Relaxed structures: Fm-3m SnTe(100) on Fm-3m CaTe(100)

1 cell of SnTe(100) on 1 of CaTe(100), with [01-1] along [011]; the film is strained by +0.4% and +0.4% in the plane and +0.2% along its normal. The learned potential PET-MAD placed the film on the substrate, for up to three pairs of terminations. DFT then relaxed up to 6 Å on each side of the interface, with the rest of the substrate held and the rest of the film rigid, and the same atoms of each slab alone.

The interface (6 Ca, 7 Sn and 13 Te atoms), relaxed in r2SCAN+rVV10:
26
Lattice="4.497 0 0 0 4.497 0 0 0 51.2" pbc="T T F"
Te 0.003 4.496 6.537
Ca 2.253 2.248 6.701
Ca 0.007 0.003 9.742
Te 2.251 2.25 9.794
Te 0 0 12.947
Ca 2.248 2.248 12.947
Ca 0 0 16.127
Te 2.248 2.248 16.127
Ca 2.251 2.244 19.298
Te 0.003 4.492 19.295
Te 2.252 2.239 22.486
Ca 0.002 4.488 22.467
Sn 2.272 2.238 25.704
Te 0.009 4.478 25.664
Te 2.267 2.23 28.842
Sn 0.029 4.477 28.856
Sn 2.261 2.226 32.007
Te 0.013 4.475 32.007
Te 2.261 2.226 35.181
Sn 0.013 4.475 35.181
Sn 2.261 2.226 38.355
Te 0.013 4.475 38.355
Te 2.245 2.216 41.588
Sn 0.005 4.478 41.654
Sn 2.261 2.249 44.571
Te 0.002 4.465 44.673

The strained slab of Fm-3m SnTe(100) alone (7 Sn and 7 Te atoms), relaxed in r2SCAN+rVV10:
14
Lattice="4.497 0 0 0 4.497 0 0 0 32" pbc="T T F"
Te 0.016 4.427 6.528
Sn 2.326 2.291 6.651
Sn 0.031 4.464 9.534
Te 2.258 2.178 9.614
Sn 2.281 2.218 12.829
Te 0.033 4.467 12.829
Te 2.281 2.218 16.003
Sn 0.033 4.467 16.003
Sn 2.281 2.218 19.177
Te 0.033 4.467 19.177
Te 2.264 2.208 22.41
Sn 0.025 4.47 22.476
Sn 2.281 2.241 25.393
Te 0.021 4.457 25.495
